Relaxed surfaces of SrGe4O9 (P321)

Miller indices refer to the conventional cell with roughly a = 11.3 Å, c = 4.8 Å. A slab's termination, or an adsorbate's site, needn't be the most stable one. Unless it was free, the lattice is the bulk crystal's, which may come from another functional.

A (11-21) slab (36 Ge, 81 O and 9 Sr atoms), relaxed in r2SCAN with the first 44 atoms held:
126
Lattice="12.3361 0 0 -3.4024 11.8577 0 0 0 26.1969" pbc="T T F"
O 8.008 4.119 11.187
O -0.019 7.988 11.355
Ge -0.267 5.229 11.634
O -2.71 10.247 11.771
O 5.35 8.903 11.912
O -0.008 3.51 12.002
Ge 7.07 9.384 12.002
Ge 1.645 7.641 12.123
O 2.198 9.427 12.074
O 5.594 4.479 12.165
O 1.294 5.809 12.151
Ge 5.472 1.68 12.371
O 7.195 11.084 12.438
Ge 0 0 12.517
O 1.567 1.084 12.476
O 6.052 0.027 12.558
O -1.643 5.824 12.558
O 7.753 6.022 12.844
O 6.997 2.37 12.869
Ge 7.289 4.216 12.911
O 3.209 7.206 13.051
O -0.027 11.016 13.209
Ge 1.698 10.589 13.277
Ge 4.464 8.38 13.361
O 7.841 8.605 13.415
O 11.471 1.382 13.504
O 4.134 1.967 13.506
Ge 2.806 0.784 13.688
Sr 8.902 0.801 13.713
Ge -0.02 2.914 13.688
Sr -1.686 8.778 13.713
O 8.896 3.794 13.758
Sr 3.561 4.726 13.78
O 0.795 7.973 13.756
Ge 10.083 5.046 14.015
Ge 7.195 7.096 14.099
O 4.281 9.951 14.095
O -2.793 11.133 14.17
O 5.447 7.23 14.263
O 1.579 3.092 14.398
O 6.44 4.456 14.555
O -0.982 4.02 14.713
O 9.852 6.566 14.842
O 1.825 10.435 15.009
O -1.092 4.608 7.322
O 7.225 7.901 7.993
O 4.169 6.536 8.134
O 3.99 1.189 8.321
O 10.668 1.437 8.274
Ge 10.823 3.196 8.342
O 0.074 7.101 8.288
O 1.794 5.117 8.596
Ge 0.031 5.317 8.556
Ge 5.686 7.244 8.651
O 8.609 10.413 8.746
O 0.602 9.663 8.777
O 9.218 3.686 8.922
Ge 7.08 9.472 9.015
O 5.622 3.533 9.096
O 5.282 8.896 9.083
Ge 0.424 11.379 9.069
O -0.02 3.428 9.225
Ge 5.413 1.735 9.379
Ge 2.929 6.184 9.383
O 7.203 1.549 9.639
Ge -0.16 8.25 9.586
O -1.905 8.622 9.637
O 6.272 11.024 9.643
O -1.236 11.527 9.674
O 1.97 11.716 9.809
Ge 10.581 0.651 9.877
O 6.282 6.107 9.886
Ge -2.483 10.257 10.009
O -0.96 5.62 10.077
Ge 8.379 2.751 10.173
Sr 1.779 2.251 10.292
O 2.411 7.591 10.273
Ge 5.365 4.661 10.431
Sr 3.776 10.271 10.382
O 3.64 5.007 10.499
Sr 8.874 6.373 10.451
O 7.694 8.68 10.539
O 12.125 0.618 10.697
O 9.546 1.658 10.926
O 4.551 2.068 10.928
O 7.496 0.085 15.403
O 2.598 0.844 15.415
Ge 1.536 7.855 15.361
O 1.717 6.122 15.616
O 3.591 3.485 15.782
O 7.375 6.918 15.798
Ge 3.606 10.196 15.84
O 7.288 11.654 15.811
Ge -3.259 11.821 15.791
O 3.129 8.384 15.923
O 9.54 8.574 16.023
Ge 7.246 4.018 16.129
Ge 1.977 2.567 16.232
O 0.302 1.696 16.265
O 0.22 8.535 16.34
O 7.938 2.422 16.379
Ge 9.074 6.799 16.565
O 5.28 9.67 16.617
O 8.683 4.911 16.662
Ge 7.228 0.795 17.001
O -2.394 10.946 17.048
Sr 10.935 3.685 17.147
O 1.096 3.981 17.141
Sr 5.214 7.165 17.113
Sr 0.392 11.282 17.131
Ge 4.559 2.969 17.161
O 5.843 4.246 17.24
Ge 6.393 10.916 17.19
O 5.553 1.497 17.308
Ge 1.876 5.577 17.339
O -1.585 6.244 17.253
O 2.954 10.975 17.365
Ge 9.221 9.287 17.631
O 3.061 2.119 17.742
Ge -0.553 7.594 17.678
O 3.489 5.638 17.848
O 8.812 0.385 17.875
O 8.504 7.631 18.083
O 7.65 10.158 18.154
O 0.837 6.687 18.315
O -1.406 8.932 18.452

A (10-10) slab (24 Ge, 54 O and 6 Sr atoms), relaxed in r2SCAN:
84
Lattice="4.7692 0 0 0 11.3769 0 0 0 35.3243" pbc="T T F"
O 1.604 6.171 7.582
O 4.012 4.389 8.294
O 2.312 9.137 8.283
Ge 2.491 7.468 8.391
O 4.18 7.143 8.783
Ge 0.455 5.625 8.852
Sr 0.194 10.06 9.298
O 1.654 0.596 9.377
Ge 3.094 3.99 9.716
O 1.398 4.32 9.756
O 1.639 6.939 10.021
O 3.958 5.31 10.739
Ge 2.388 1.037 10.823
O 3.329 2.627 10.775
O 3.723 11.289 11.208
Ge 2.844 6.596 11.262
O 3.383 8.179 11.731
O 1.144 10.071 11.794
O 1.234 1.358 12.17
O 2.275 5.727 12.664
Ge 2.378 9.283 12.747
Ge 0.048 11.344 12.701
Sr 0.008 3.518 12.882
O 3.74 1.352 13.444
O 3.656 10.1 13.629
O 1.395 8.229 13.827
Ge 1.88 6.565 14.191
O 1.172 11.075 14.244
Ge 2.427 0.901 14.504
O 0.585 5.435 14.488
O 1.429 2.343 14.897
O 3.223 4.257 15.186
O 3.218 6.928 15.238
Sr 0.011 9.446 15.933
O 3.369 0.453 15.973
Ge 4.263 5.58 15.997
Ge 1.931 3.531 16.115
O 0.585 6.965 16.61
O 0.597 4.352 16.889
O 3.204 5.532 17.521
Ge 2.877 0.976 17.592
O 2.41 2.678 17.577
Ge 1.892 6.664 17.733
O 2.359 8.366 17.747
O 1.565 11.221 17.803
O 4.172 10.041 18.435
O 4.184 1.276 18.715
Ge 2.838 9.219 19.209
Ge 0.506 11.268 19.328
Sr 4.759 3.758 19.392
O 1.4 6.142 19.351
O 1.551 1.24 20.086
O 1.546 9.945 20.138
O 3.34 8.032 20.428
Ge 2.343 6.589 20.82
O 4.184 11.124 20.837
Ge 2.889 0.877 21.133
O 3.597 5.387 21.081
O 3.374 2.541 21.497
O 1.113 4.411 21.695
O 1.029 7.041 21.88
Sr 4.762 9.206 22.443
Ge 2.391 3.594 22.577
Ge 4.721 5.655 22.623
O 2.494 0.038 22.66
O 3.536 7.047 23.155
O 3.625 4.383 23.53
O 1.386 2.491 23.593
Ge 1.925 0.908 24.062
O 1.046 5.6 24.116
Ge 2.381 6.726 24.501
O 1.44 8.315 24.55
O 0.811 10.998 24.586
O 3.13 1.251 25.303
Ge 1.675 9.678 25.608
O 3.371 10.008 25.568
O 3.115 6.284 25.948
Sr 4.575 4.372 26.026
O 0.589 1.455 26.542
Ge 4.314 11.314 26.472
Ge 2.279 1.78 26.933
O 2.457 3.448 27.041
O 0.757 10.078 27.031
O 3.165 0.483 27.742

A (10-11) slab (36 Ge, 81 O and 9 Sr atoms), relaxed in r2SCAN with the first 52 atoms held:
126
Lattice="11.3769 0 0 -5.6885 10.9463 0 0 0 29.1216" pbc="T T F"
O 8.305 1.588 11.993
O 5.627 5.735 11.982
Ge 6.645 2.159 12.272
O 1.38 7.168 12.388
O -1.238 6.948 12.495
O -4.277 10.9 12.48
Ge 1.022 2.632 12.577
Sr 3.827 8.044 12.607
O 4.464 10.608 12.622
O 0.597 4.349 12.836
O 4.387 3.611 13.01
O 7.051 3.706 12.964
Ge 0 8.214 13.095
O 5.815 1.039 13.348
Ge 9.334 1.039 13.348
Ge 5.688 4.81 13.601
O 1.362 9.318 13.733
O -1.301 9.413 13.686
O 6.285 8.675 13.861
O -1.225 2.416 14.075
Sr -1.862 4.98 14.09
Ge -4.667 10.393 14.119
O 1.412 2.125 14.216
O 4.45 6.076 14.202
O 7.068 5.856 14.309
Ge 0.956 10.866 14.425
O 8.305 0.49 14.704
O -0.061 7.289 14.715
Ge 6.776 7.422 15.023
O 11.19 0.215 15.141
O 5.547 3.926 15.243
Ge -2.044 9.171 15.245
O -3.213 10.506 15.154
O -2.907 7.65 15.447
Ge 0 2.078 15.495
Sr 3.723 2.078 15.495
O 2.781 7.453 15.542
O 5.547 0.23 15.747
Ge 3.645 5.931 15.744
O -0.187 3.941 15.849
O 2.475 4.596 15.835
Ge 1.087 7.68 15.967
O 8.305 3.666 16.286
O 5.627 7.813 16.275
Ge 6.645 4.236 16.565
O 1.38 9.246 16.681
O 1.412 2.031 16.773
O -1.238 9.026 16.788
O 10.152 1.739 16.914
Ge 1.022 4.71 16.87
Sr 3.827 10.122 16.9
O 0.597 6.427 17.129
O 1.043 5.836 7.705
O 2.46 10.713 7.819
O 5.433 1.73 8.022
O -1.422 4.484 8.194
Ge 6.725 0.538 8.482
O 4.21 8.521 8.503
Sr 3.214 6.336 8.585
Ge -0.334 5.698 8.711
Ge 3.541 9.961 9.08
O 0.062 10.165 9.146
O -1.292 7.137 9.328
Ge 5.794 2.838 9.405
O 7.398 1.817 9.494
O 6.816 4.282 9.544
O 6.551 7.029 9.545
O 4.248 3.814 9.694
O 1.378 7.346 9.712
O 10.211 0.328 9.757
Sr 9.579 2.852 9.837
O -4.303 10.413 9.89
Ge 0.92 8.936 10.15
Ge 6.822 8.669 10.167
O 0.014 5.024 10.401
O 2.473 9.7 10.523
Ge 6.766 5.638 10.636
Ge -1.976 7.035 10.919
O 5.397 2.056 11.03
O -3.023 8.447 11.047
O 5.432 9.004 11.143
O 2.811 5.316 11.21
O 8.434 5.566 11.191
Sr -2.035 10.824 11.238
Ge 5.65 10.896 11.163
Ge 3.675 3.764 11.387
O -0.131 1.829 11.52
O -0.203 9.123 11.483
O 2.488 2.458 11.568
Ge 1.109 5.616 11.624
O 4.416 5.716 17.302
O 7.031 5.759 17.395
Ge 0.004 10.264 17.364
Ge 9.238 3.032 17.685
O 4.275 0.447 17.792
O 5.74 3.181 17.776
Ge 5.718 7.018 17.936
O 7.034 0.42 17.989
Sr -1.957 6.998 18.095
O 4.385 8.303 18.29
O -1.323 4.438 18.389
Ge 1.046 1.648 18.48
O 1.519 4.304 18.485
O -4.156 8.152 18.521
O -5.135 10.897 18.54
Ge 6.513 1.888 18.731
O 8.11 2.616 19.012
O -0.024 9.344 19.112
O 2.606 1.951 19.333
Ge 3.759 0.62 19.427
Sr 3.887 4.456 19.4
Ge -4.512 9.547 19.528
O -0.083 2.502 19.552
Ge 0.087 4.307 19.619
O 5.332 6.482 19.679
O -0.191 6.149 19.753
O 5.258 1.545 20.019
Ge 4.228 7.981 20.01
O -2.89 10.208 20.101
O 2.905 9.328 20.178
O 2.915 6.614 20.398
Ge 1.181 9.279 20.385
O 5.601 9.068 20.678
Ge 1.204 6.405 20.84
O 1.122 4.633 21.153
O 0.778 7.973 21.55

A (02-21) slab (36 Ge, 81 O and 9 Sr atoms), relaxed in r2SCAN with the first 52 atoms held:
126
Lattice="11.3769 0 0 5.6885 13.7134 0 0 0 26.7403" pbc="T T F"
O 10.015 13.332 11.412
O 12.678 13.256 11.486
Ge 4.667 7.466 11.589
O 4.277 9.18 11.676
Ge 7.732 1.09 11.794
O 9.997 4.667 11.785
O 6.913 8.947 11.901
O 12.615 4.491 11.956
Ge 5.688 10.396 12.071
Sr 13.342 10.396 12.071
O 6.927 2.588 12.187
O 6.913 11.846 12.241
Ge 13.421 5.989 12.349
O 4.309 2.412 12.358
O 15.653 11.613 12.467
Ge 16.044 13.326 12.554
O 10.015 7.46 12.731
O 12.678 7.536 12.657
O 8.902 0.546 13.016
Ge 10.421 13.45 13.103
Sr 1.862 2.317 13.255
O 5.75 4.555 13.271
O 5.092 7.119 13.291
Ge 10.29 4.799 13.502
O 0.187 0.308 13.627
Ge 5.688 2.717 13.583
O 2.907 5.277 13.709
O 11.518 9.525 13.72
O 8.76 13.516 13.735
O 5.83 0.871 13.849
O 8.76 10.593 13.834
Ge 7.732 12.055 13.785
O 11.251 12.055 13.785
O 8.596 5.119 13.861
O 5.876 10.089 13.942
Ge 11.377 7.679 13.987
Ge 4.601 5.597 14.068
O 10.78 3.277 14.279
O 11.438 5.841 14.299
Sr 7.55 8.08 14.314
Ge 10.421 10.659 14.466
O 14.59 9.851 14.553
O 4.326 2.936 14.838
O 6.99 2.86 14.912
Ge 4.667 10.783 15.015
O 15.653 12.497 15.103
Ge 7.732 4.407 15.22
O 9.997 7.984 15.212
O 6.913 12.264 15.328
O 12.615 7.808 15.382
Ge 0 0 15.498
Sr 7.654 0 15.498
O 3.376 3.186 7.851
O 6.109 5.304 8.155
Ge 4.521 4.392 8.505
O 3.816 6.004 8.459
O 6.84 8.181 8.714
O 0.671 1.442 8.788
Ge 5.489 6.941 8.776
O 4.252 8.352 8.827
Ge 1.966 2.666 8.955
O 10.559 11.89 8.959
Sr 13.215 7.25 9.068
O 12.797 4.259 9.351
O 10.173 3.481 9.458
O 5.628 0.942 9.72
Ge 4.173 9.852 9.733
O 13.924 10.267 9.67
O 8.593 10.1 9.942
Ge 10.343 10.366 9.948
O 5.115 3.635 9.985
O 11.009 8.708 9.989
O 2.905 1.7 10.141
Ge 10.494 1.774 10.136
Sr 7.367 13.053 10.128
O 11.361 6.165 10.211
O 5.645 10.697 10.162
Ge 7.624 8.602 10.26
Ge 11.331 12.901 10.321
O 8.676 1.68 10.404
O 8.656 7.169 10.428
O 5.806 6.687 10.54
Ge 4.581 2.056 10.643
Ge 11.391 4.263 10.61
Sr 7.788 4.363 10.656
O 10.775 0.031 10.818
Ge 10.319 7.318 11.018
O 3.168 6.645 11.102
O 11.302 11.151 11.156
O 11.597 2.492 11.289
O 1.374 1.328 15.361
O 6.761 5.773 15.609
O 4.23 5.848 15.741
O 9.879 1.167 15.764
Ge 13.449 9.306 15.844
Ge 10.321 2.842 15.974
O 12.533 10.795 16.018
O 9.842 11.017 16.07
O 9.006 3.934 16.373
O 6.226 8.123 16.36
Ge 4.452 2.912 16.62
Sr 12.984 5.569 16.652
O 5.111 10.447 16.678
Ge 10.364 8 17.032
Ge 1.563 1.601 17.074
O 11.635 2.998 17.138
Ge 5.563 5.867 17.072
O 11.74 12.819 17.132
O 5.25 1.454 17.237
O 2.772 2.989 17.181
O 0.392 0.117 17.314
O 14.392 8.969 17.269
Ge 11.156 11.068 17.288
Ge 4.794 8.745 17.419
O 5.351 4.143 17.466
O 11.039 6.545 17.527
O 8.763 8.61 17.634
O 2.822 0.294 17.716
Sr 7.383 11.605 17.685
Ge 10.227 13.611 17.724
O 11.284 9.369 17.782
Ge 7.209 7.915 17.917
O 4.49 7.017 17.955
O 7.029 6.224 18.184
O 9.937 11.965 18.479
O 6.137 9.133 18.684
